Relaxed structures from a DFT study of the etch step (*Si)2SiF2 + HCl(g) → (*Si)SiClF2 + *SiH (HCl breaking the Si-Si back bond; once the site has reacted with 1 F2) on Si(111), with one F on each top Si atom

They can include metastable forms, forms that only their symmetry keeps from distorting, and reference structures, such as a clean host or a free molecule. Many lattices were held, and may come from another functional. Learned potentials proposed many of the starting structures, and made any amorphous part.

A slab (1 Cl, 11 F, 10 H and 54 Si atoms), relaxed in r2SCAN+rVV10 with the first 27 atoms held:
76
Lattice="11.531 0 0 -5.7655 9.9861 0 0 0 25" pbc="T T F"
H 1.922 1.11 6
H 5.765 1.11 6
H 9.609 1.11 6
H 0 4.438 6
H 3.844 4.438 6
H 7.687 4.438 6
H -1.922 7.767 6
H 1.922 7.767 6
H 5.766 7.767 6
Si 1.922 1.11 7.495
Si 5.765 1.11 7.495
Si 9.609 1.11 7.495
Si 0 4.438 7.495
Si 3.844 4.438 7.495
Si 7.687 4.438 7.495
Si -1.922 7.767 7.495
Si 1.922 7.767 7.495
Si 5.766 7.767 7.495
Si 0 0 8.28
Si 3.844 0 8.28
Si 7.687 0 8.28
Si -1.922 3.329 8.28
Si 1.922 3.329 8.28
Si 5.766 3.329 8.28
Si -3.844 6.657 8.28
Si 0 6.657 8.28
Si 3.844 6.657 8.28
Si 3.849 0.045 10.645
Si 5.752 3.342 10.64
Si 9.594 3.315 10.623
Si 0.041 6.638 10.641
Si 3.85 6.642 10.638
Si -3.746 6.718 10.559
Si 1.905 9.977 10.63
Si 5.743 9.984 10.627
Si 1.916 3.319 10.655
Si 5.89 5.619 11.244
Si -0.021 2.211 11.425
Si 7.665 2.213 11.407
Si -1.903 5.538 11.378
Si -3.844 8.902 11.382
Si -0.018 8.863 11.411
Si 3.825 8.861 11.414
Si 3.828 2.245 11.531
Si 1.94 5.515 11.508
F 4.467 4.781 13.444
Si 5.892 5.617 13.553
Si -2.055 5.517 13.711
Si -3.944 8.777 13.717
Si -0.096 2.173 13.781
Si 7.593 2.168 13.758
Si -0.077 8.829 13.761
Si 3.743 8.818 13.771
Si 3.705 2.099 13.937
Si 1.754 5.476 13.896
Si 1.764 0.951 14.542
Si 9.512 1.055 14.527
Si -0.211 4.398 14.543
Si 7.598 4.382 14.511
Si -2.009 7.719 14.503
Si 5.665 7.711 14.514
Si 5.7 1.04 14.572
Si 1.823 7.715 14.567
Si 3.167 4.056 15.137
F 4.375 4.765 15.915
F 1.652 0.812 16.142
F 9.529 1.068 16.13
F -0.367 4.43 16.138
F 7.598 4.439 16.11
F -2.006 7.719 16.106
F 5.711 7.682 16.113
F 5.873 0.988 16.161
F 1.847 7.798 16.168
F 2.229 3.554 16.335
H 2.556 1.734 18.061
Cl 3.759 1.672 18.493

A slab (1 Cl, 11 F, 10 H and 54 Si atoms), relaxed in r2SCAN+rVV10 with the first 27 atoms held:
76
Lattice="11.531 0 0 -5.7655 9.9861 0 0 0 25" pbc="T T F"
H 1.922 1.11 6
H 5.765 1.11 6
H 9.609 1.11 6
H 0 4.438 6
H 3.844 4.438 6
H 7.687 4.438 6
H -1.922 7.767 6
H 1.922 7.767 6
H 5.766 7.767 6
Si 1.922 1.11 7.495
Si 5.765 1.11 7.495
Si 9.609 1.11 7.495
Si 0 4.438 7.495
Si 3.844 4.438 7.495
Si 7.687 4.438 7.495
Si -1.922 7.767 7.495
Si 1.922 7.767 7.495
Si 5.766 7.767 7.495
Si 0 0 8.28
Si 3.844 0 8.28
Si 7.687 0 8.28
Si -1.922 3.329 8.28
Si 1.922 3.329 8.28
Si 5.766 3.329 8.28
Si -3.844 6.657 8.28
Si 0 6.657 8.28
Si 3.844 6.657 8.28
Si 3.85 0.024 10.624
Si 7.696 0.005 10.638
Si 11.51 0.001 10.627
Si 1.903 3.315 10.646
Si 5.794 3.334 10.647
Si 9.589 3.335 10.629
Si 0.027 6.635 10.615
Si -3.771 6.699 10.573
Si 3.881 6.629 10.656
Si -0.032 2.214 11.426
Si -1.909 5.556 11.393
Si 5.894 5.575 11.355
Si -3.845 8.905 11.379
Si 0 8.86 11.351
Si 3.839 8.852 11.428
Si 3.849 2.248 11.453
Si 7.687 2.216 11.483
Si 1.934 5.522 11.454
F 4.324 5.226 13.743
Si -2.357 5.5 13.676
Si 5.984 5.657 13.691
Si -0.096 8.792 13.668
Si -3.869 8.931 13.716
Si 3.793 1.969 13.817
Si -0.138 2.242 13.783
Si 1.528 5.534 13.79
Si 3.787 8.794 13.787
Si 7.604 2.184 13.866
Si -2.017 7.688 14.444
Si -0.433 4.478 14.485
Si 1.802 7.744 14.513
Si 5.798 7.822 14.538
Si 5.747 0.935 14.585
Si 9.531 1.032 14.553
Si 1.764 1.11 14.564
H 3.88 3.354 14.588
Si 7.285 4.245 14.96
Si 3.033 4.594 15.267
F -1.955 7.705 16.046
F -0.375 4.511 16.088
F 8.256 4.785 16.134
F 3.795 5.689 16.117
F 1.756 7.801 16.114
F 5.85 7.845 16.138
F 5.736 0.611 16.152
F 1.745 0.958 16.155
F 9.59 1.023 16.156
F 2.391 3.643 16.36
Cl 5.844 3.554 16.427

A slab (1 Cl, 11 F, 10 H and 54 Si atoms), relaxed in r2SCAN+rVV10 with the first 27 atoms held:
76
Lattice="11.531 0 0 -5.7655 9.9861 0 0 0 25" pbc="T T F"
H 1.922 1.11 6
H 5.765 1.11 6
H 9.609 1.11 6
H 0 4.438 6
H 3.844 4.438 6
H 7.687 4.438 6
H -1.922 7.767 6
H 1.922 7.767 6
H 5.766 7.767 6
Si 1.922 1.11 7.495
Si 5.765 1.11 7.495
Si 9.609 1.11 7.495
Si 0 4.438 7.495
Si 3.844 4.438 7.495
Si 7.687 4.438 7.495
Si -1.922 7.767 7.495
Si 1.922 7.767 7.495
Si 5.766 7.767 7.495
Si 0 0 8.28
Si 3.844 0 8.28
Si 7.687 0 8.28
Si -1.922 3.329 8.28
Si 1.922 3.329 8.28
Si 5.766 3.329 8.28
Si -3.844 6.657 8.28
Si 0 6.657 8.28
Si 3.844 6.657 8.28
Si 3.848 0.048 10.646
Si 5.75 3.342 10.641
Si 9.598 3.316 10.622
Si 0.041 6.638 10.639
Si 3.85 6.643 10.637
Si -3.747 6.719 10.559
Si 1.906 9.977 10.628
Si 5.743 9.984 10.627
Si 1.92 3.316 10.658
Si 5.89 5.62 11.243
Si -0.018 2.211 11.427
Si 7.668 2.215 11.397
Si -1.903 5.539 11.377
Si -3.844 8.903 11.385
Si -0.019 8.863 11.405
Si 3.825 8.861 11.414
Si 3.831 2.243 11.548
Si 1.94 5.515 11.504
F 4.474 4.767 13.446
Si 5.893 5.616 13.551
Si 7.601 2.171 13.744
Si -2.053 5.519 13.71
Si -3.945 8.78 13.722
Si -0.089 2.174 13.783
Si -0.078 8.83 13.752
Si 3.744 8.821 13.77
Si 1.755 5.481 13.89
Si 3.709 2.096 13.964
Si 9.515 1.059 14.523
Si -0.209 4.4 14.54
Si 7.601 4.381 14.505
Si -2.009 7.72 14.502
Si 5.663 7.709 14.513
Si 1.764 0.95 14.562
Si 5.719 1.038 14.567
Si 1.822 7.72 14.561
Si 3.162 4.066 15.141
F 4.365 4.783 15.92
F 5.957 0.955 16.15
F 9.519 1.074 16.127
F -0.378 4.434 16.134
F 7.595 4.427 16.105
F -1.997 7.721 16.105
F 5.705 7.672 16.112
F 1.632 0.808 16.155
F 1.843 7.804 16.162
F 2.197 3.598 16.332
Cl 4.003 1.814 18.167
H 2.796 2.143 18.433

A slab (1 Cl, 11 F, 10 H and 54 Si atoms), relaxed in r2SCAN+rVV10 with the first 27 atoms held:
76
Lattice="11.531 0 0 -5.7655 9.9861 0 0 0 25" pbc="T T F"
H 1.922 1.11 6
H 5.765 1.11 6
H 9.609 1.11 6
H 0 4.438 6
H 3.844 4.438 6
H 7.687 4.438 6
H -1.922 7.767 6
H 1.922 7.767 6
H 5.766 7.767 6
Si 1.922 1.11 7.495
Si 5.765 1.11 7.495
Si 9.609 1.11 7.495
Si 0 4.438 7.495
Si 3.844 4.438 7.495
Si 7.687 4.438 7.495
Si -1.922 7.767 7.495
Si 1.922 7.767 7.495
Si 5.766 7.767 7.495
Si 0 0 8.28
Si 3.844 0 8.28
Si 7.687 0 8.28
Si -1.922 3.329 8.28
Si 1.922 3.329 8.28
Si 5.766 3.329 8.28
Si -3.844 6.657 8.28
Si 0 6.657 8.28
Si 3.844 6.657 8.28
Si 3.848 0.05 10.644
Si 5.755 3.344 10.638
Si 9.597 3.311 10.627
Si 0.039 6.635 10.638
Si 3.851 6.641 10.636
Si -3.742 6.721 10.558
Si 1.907 9.975 10.628
Si 5.744 9.984 10.628
Si 1.915 3.318 10.657
Si 5.895 5.622 11.238
Si -0.017 2.208 11.438
Si 7.665 2.21 11.406
Si -1.904 5.535 11.381
Si -3.842 8.905 11.385
Si -0.02 8.861 11.398
Si 3.826 8.859 11.413
Si 3.833 2.251 11.533
Si 1.938 5.516 11.505
F 4.451 4.802 13.415
Si 5.885 5.62 13.545
Si -2.065 5.51 13.716
Si -3.941 8.789 13.721
Si -0.082 8.819 13.743
Si -0.088 2.168 13.8
Si 7.593 2.161 13.759
Si 3.744 8.816 13.769
Si 3.715 2.118 13.94
Si 1.744 5.476 13.891
Si 9.512 1.05 14.531
Si -0.216 4.396 14.546
Si 7.582 4.375 14.507
Si -2.013 7.714 14.499
Si 5.67 7.714 14.511
Si 1.786 0.961 14.564
Si 5.696 1.025 14.558
Si 1.82 7.716 14.558
Si 3.175 4.082 15.137
F 4.374 4.855 15.87
F 9.498 1.059 16.135
F -0.364 4.433 16.141
F 7.576 4.425 16.107
F -1.996 7.724 16.103
F 5.715 7.677 16.11
F 1.724 0.816 16.158
F 5.859 0.92 16.155
F 1.836 7.811 16.16
F 2.267 3.585 16.354
H 5.526 1.837 18.329
Cl 4.703 2.813 18.405

A slab (1 Cl, 11 F, 10 H and 54 Si atoms), relaxed in r2SCAN+rVV10 with the first 27 atoms held:
76
Lattice="11.531 0 0 -5.7655 9.9861 0 0 0 25" pbc="T T F"
H 1.922 1.11 6
H 5.765 1.11 6
H 9.609 1.11 6
H 0 4.438 6
H 3.844 4.438 6
H 7.687 4.438 6
H -1.922 7.767 6
H 1.922 7.767 6
H 5.766 7.767 6
Si 1.922 1.11 7.495
Si 5.765 1.11 7.495
Si 9.609 1.11 7.495
Si 0 4.438 7.495
Si 3.844 4.438 7.495
Si 7.687 4.438 7.495
Si -1.922 7.767 7.495
Si 1.922 7.767 7.495
Si 5.766 7.767 7.495
Si 0 0 8.28
Si 3.844 0 8.28
Si 7.687 0 8.28
Si -1.922 3.329 8.28
Si 1.922 3.329 8.28
Si 5.766 3.329 8.28
Si -3.844 6.657 8.28
Si 0 6.657 8.28
Si 3.844 6.657 8.28
Si 3.849 0.047 10.645
Si 5.753 3.343 10.639
Si 9.597 3.316 10.624
Si 0.041 6.639 10.639
Si 3.85 6.643 10.637
Si -3.746 6.719 10.559
Si 1.906 9.978 10.629
Si 5.744 9.985 10.627
Si 1.917 3.319 10.655
Si 5.89 5.621 11.243
Si -0.018 2.211 11.428
Si 7.668 2.214 11.402
Si -1.903 5.54 11.378
Si -3.844 8.903 11.384
Si -0.018 8.864 11.409
Si 3.826 8.862 11.414
Si 3.83 2.246 11.533
Si 1.939 5.516 11.505
F 4.47 4.778 13.447
Si 5.894 5.618 13.552
Si -2.054 5.519 13.711
Si -3.943 8.779 13.72
Si -0.091 2.174 13.785
Si 7.598 2.17 13.752
Si -0.076 8.831 13.758
Si 3.746 8.82 13.769
Si 3.708 2.101 13.939
Si 1.753 5.481 13.891
Si 9.515 1.057 14.525
Si -0.21 4.4 14.54
Si 7.599 4.381 14.508
Si -2.008 7.721 14.505
Si 5.665 7.711 14.514
Si 1.77 0.952 14.551
Si 5.706 1.043 14.567
Si 1.824 7.72 14.563
Si 3.164 4.062 15.131
F 4.364 4.776 15.917
F 1.668 0.811 16.149
F 9.524 1.069 16.129
F -0.372 4.435 16.135
F 7.596 4.432 16.106
F -2.001 7.724 16.108
F 5.708 7.676 16.112
F 5.9 0.981 16.155
F 1.848 7.803 16.164
F 2.208 3.568 16.319
H 2.609 1.964 18.222
Cl 3.87 1.843 18.397

A slab (1 Cl, 11 F, 10 H and 54 Si atoms), relaxed in r2SCAN+rVV10 with the first 27 atoms held:
76
Lattice="11.531 0 0 -5.7655 9.9861 0 0 0 25" pbc="T T F"
H 1.922 1.11 6
H 5.765 1.11 6
H 9.609 1.11 6
H 0 4.438 6
H 3.844 4.438 6
H 7.687 4.438 6
H -1.922 7.767 6
H 1.922 7.767 6
H 5.766 7.767 6
Si 1.922 1.11 7.495
Si 5.765 1.11 7.495
Si 9.609 1.11 7.495
Si 0 4.438 7.495
Si 3.844 4.438 7.495
Si 7.687 4.438 7.495
Si -1.922 7.767 7.495
Si 1.922 7.767 7.495
Si 5.766 7.767 7.495
Si 0 0 8.28
Si 3.844 0 8.28
Si 7.687 0 8.28
Si -1.922 3.329 8.28
Si 1.922 3.329 8.28
Si 5.766 3.329 8.28
Si -3.844 6.657 8.28
Si 0 6.657 8.28
Si 3.844 6.657 8.28
Si 7.684 0.015 10.627
Si 11.52 0.004 10.613
Si 1.929 3.34 10.647
Si 5.747 3.326 10.637
Si 9.608 3.329 10.623
Si -3.834 6.64 10.605
Si -1.922 9.951 10.584
Si 0.068 6.636 10.665
Si 3.848 6.656 10.656
Si -3.853 8.861 11.337
Si -0.001 2.219 11.398
Si 3.826 2.156 11.362
Si 7.679 2.237 11.416
Si -1.895 5.556 11.374
Si 5.781 5.556 11.433
Si -0.003 8.881 11.388
Si 3.838 8.886 11.412
Si 1.988 5.527 11.597
Si -0.056 2.215 13.741
Si 3.639 2.158 13.684
Si -1.873 5.615 13.705
Si -3.911 8.821 13.656
Si -0.116 9.059 13.72
Si 7.639 2.298 13.771
Si 5.937 5.647 13.794
Si 3.773 8.905 13.761
H 3.17 3.55 13.866
Si 1.835 5.657 14.06
Si 1.799 0.991 14.476
Si 9.539 1.141 14.517
Si 5.647 1.295 14.518
Si -0.083 4.42 14.544
Si 7.812 4.511 14.527
F 4.804 4.695 14.462
Si -1.96 7.827 14.475
Si 5.713 7.837 14.541
Si 1.764 7.969 14.54
F 1.792 0.886 16.077
F 9.569 1.136 16.12
F 5.672 1.224 16.119
F -0.315 4.268 16.126
F 7.822 4.495 16.132
F -1.977 7.819 16.078
F 5.919 8.049 16.114
F 1.79 8.219 16.128
Si 2.879 5.257 16.157
F 4.081 6.253 16.438
Cl 3.393 3.409 16.804
F 1.717 5.729 17.12

A slab (1 Cl, 11 F, 10 H and 54 Si atoms), relaxed in r2SCAN+rVV10 with the first 27 atoms held:
76
Lattice="11.531 0 0 -5.7655 9.9861 0 0 0 25" pbc="T T F"
H 1.922 1.11 6
H 5.765 1.11 6
H 9.609 1.11 6
H 0 4.438 6
H 3.844 4.438 6
H 7.687 4.438 6
H -1.922 7.767 6
H 1.922 7.767 6
H 5.766 7.767 6
Si 1.922 1.11 7.495
Si 5.765 1.11 7.495
Si 9.609 1.11 7.495
Si 0 4.438 7.495
Si 3.844 4.438 7.495
Si 7.687 4.438 7.495
Si -1.922 7.767 7.495
Si 1.922 7.767 7.495
Si 5.766 7.767 7.495
Si 0 0 8.28
Si 3.844 0 8.28
Si 7.687 0 8.28
Si -1.922 3.329 8.28
Si 1.922 3.329 8.28
Si 5.766 3.329 8.28
Si -3.844 6.657 8.28
Si 0 6.657 8.28
Si 3.844 6.657 8.28
Si 7.68 0.016 10.629
Si 11.515 0 10.613
Si 1.927 3.336 10.646
Si 5.75 3.333 10.637
Si 9.607 3.328 10.622
Si -3.833 6.646 10.6
Si -1.912 9.945 10.583
Si 0.073 6.636 10.67
Si 3.844 6.651 10.66
Si 3.831 2.153 11.343
Si -3.85 8.867 11.328
Si -0.003 2.214 11.395
Si 7.677 2.239 11.417
Si -1.897 5.558 11.362
Si 5.788 5.566 11.435
Si 0.002 8.877 11.41
Si 3.83 8.882 11.413
Si 1.986 5.516 11.61
Si -3.909 8.825 13.643
Si 3.63 2.146 13.655
Si -0.061 2.207 13.737
Si -1.884 5.619 13.686
Si 7.631 2.303 13.773
H 3.145 3.534 13.812
Si 5.932 5.652 13.8
Si 3.755 8.906 13.764
Si -0.109 9.056 13.753
Si 1.836 5.643 14.084
F 4.777 4.67 14.382
Si 1.799 0.992 14.477
Si 9.529 1.142 14.518
Si 5.635 1.308 14.524
Si -0.11 4.411 14.535
Si 7.809 4.516 14.533
Si -1.966 7.823 14.475
Si 5.71 7.856 14.524
Si 1.767 7.939 14.569
F 1.822 0.914 16.076
F 9.558 1.131 16.121
F 5.645 1.283 16.125
F -0.434 4.234 16.098
F 7.841 4.501 16.136
F -2.005 7.798 16.078
F 5.936 8.155 16.085
Si 2.822 5.031 16.172
F 1.812 8.114 16.168
F 3.025 3.461 16.297
Cl 4.431 5.925 17.008
F 1.626 5.41 17.132

A slab (1 Cl, 11 F, 10 H and 54 Si atoms), relaxed in r2SCAN+rVV10 with the first 27 atoms held:
76
Lattice="11.531 0 0 -5.7655 9.9861 0 0 0 25" pbc="T T F"
H 1.922 1.11 6
H 5.765 1.11 6
H 9.609 1.11 6
H 0 4.438 6
H 3.844 4.438 6
H 7.687 4.438 6
H -1.922 7.767 6
H 1.922 7.767 6
H 5.766 7.767 6
Si 1.922 1.11 7.495
Si 5.765 1.11 7.495
Si 9.609 1.11 7.495
Si 0 4.438 7.495
Si 3.844 4.438 7.495
Si 7.687 4.438 7.495
Si -1.922 7.767 7.495
Si 1.922 7.767 7.495
Si 5.766 7.767 7.495
Si 0 0 8.28
Si 3.844 0 8.28
Si 7.687 0 8.28
Si -1.922 3.329 8.28
Si 1.922 3.329 8.28
Si 5.766 3.329 8.28
Si -3.844 6.657 8.28
Si 0 6.657 8.28
Si 3.844 6.657 8.28
Si 7.694 0 10.631
Si 11.509 0.009 10.624
Si 1.926 3.33 10.649
Si 5.763 3.333 10.626
Si 9.593 3.333 10.621
Si -3.836 6.686 10.595
Si -1.904 9.941 10.574
Si 0.064 6.608 10.671
Si 3.822 6.639 10.677
Si 3.848 2.149 11.31
Si -0.015 2.23 11.401
Si 7.677 2.222 11.418
Si -1.932 5.565 11.357
Si 5.8 5.575 11.391
Si -3.843 8.907 11.362
Si 0.011 8.851 11.376
Si 3.84 8.869 11.445
Si 1.959 5.49 11.656
Si 3.855 2.203 13.618
Si -0.079 2.29 13.748
H 3.949 3.656 13.739
Si -2.103 5.644 13.675
Si 5.907 5.826 13.726
Si -0.028 8.919 13.708
Si -3.789 9.083 13.69
Si 7.646 2.251 13.777
Si 3.813 8.886 13.811
Si 1.732 5.544 14.168
F 4.39 5.479 14.224
Si 5.724 1.132 14.497
Si 9.566 1.134 14.535
Si 1.907 1.289 14.48
Si 7.593 4.468 14.545
Si -1.964 7.848 14.471
Si 5.887 8.019 14.522
Si -0.314 4.484 14.56
Si 1.834 7.852 14.603
F 5.684 1.107 16.098
F 9.591 1.139 16.138
F 1.929 1.246 16.082
F 3.803 3.525 16.126
F -0.689 4.342 16.114
F 7.66 4.479 16.145
F -1.96 7.804 16.074
F 6.023 8.096 16.119
Si 2.85 4.799 16.171
F 1.702 8.137 16.18
Cl 3.917 6.245 17.102
F 1.684 4.386 17.151

A slab (1 Cl, 11 F, 10 H and 54 Si atoms), relaxed in r2SCAN+rVV10 with the first 27 atoms held:
76
Lattice="11.531 0 0 -5.7655 9.9861 0 0 0 25" pbc="T T F"
H 1.922 1.11 6
H 5.766 1.11 6
H 9.609 1.11 6
H 0 4.438 6
H 3.844 4.438 6
H 7.687 4.438 6
H -1.922 7.767 6
H 1.922 7.767 6
H 5.766 7.767 6
Si 1.922 1.11 7.495
Si 5.766 1.11 7.495
Si 9.609 1.11 7.495
Si 0 4.438 7.495
Si 3.844 4.438 7.495
Si 7.687 4.438 7.495
Si -1.922 7.767 7.495
Si 1.922 7.767 7.495
Si 5.766 7.767 7.495
Si 0 0 8.28
Si 3.844 0 8.28
Si 7.687 0 8.28
Si -1.922 3.329 8.28
Si 1.922 3.329 8.28
Si 5.766 3.329 8.28
Si -3.844 6.658 8.28
Si 0 6.658 8.28
Si 3.844 6.658 8.28
Si 3.86 0.022 10.612
Si 11.516 0.003 10.617
Si 5.765 3.34 10.635
Si 9.596 3.317 10.626
Si -3.78 6.696 10.57
Si 1.919 9.976 10.627
Si 1.919 3.331 10.659
Si 0.052 6.618 10.663
Si 3.841 6.632 10.654
Si 5.859 5.599 11.31
Si -3.836 8.902 11.344
Si -0.013 2.214 11.419
Si 3.842 2.222 11.448
Si 7.671 2.208 11.414
Si -1.918 5.542 11.38
Si -0.007 8.857 11.386
Si 3.842 8.862 11.405
Si 1.953 5.505 11.604
Si 5.806 5.726 13.633
F 4.232 5.294 13.689
Si -2.155 5.559 13.706
Si -3.876 8.927 13.666
Si -0.076 8.85 13.723
Si 3.786 2.097 13.807
Si -0.079 2.233 13.771
Si 7.6 2.184 13.769
Si 3.787 8.867 13.755
Si 1.688 5.564 14.068
H 3.857 3.446 14.378
Si 5.708 1.034 14.539
Si 1.823 1.084 14.539
Si 9.54 1.1 14.524
Si -0.31 4.441 14.546
Si 7.495 4.399 14.521
Si -2.017 7.768 14.478
Si 5.777 7.877 14.508
Si 1.83 7.844 14.563
F 1.758 0.805 16.114
F 5.751 1.02 16.143
F 9.556 1.092 16.127
F -0.497 4.321 16.139
F 7.573 4.431 16.122
Si 2.586 4.829 16.141
F -2.015 7.766 16.081
F 5.868 7.926 16.107
F 1.872 8.117 16.145
F 2.285 3.299 16.433
Cl 4.522 5.155 16.68
F 1.705 5.633 17.176
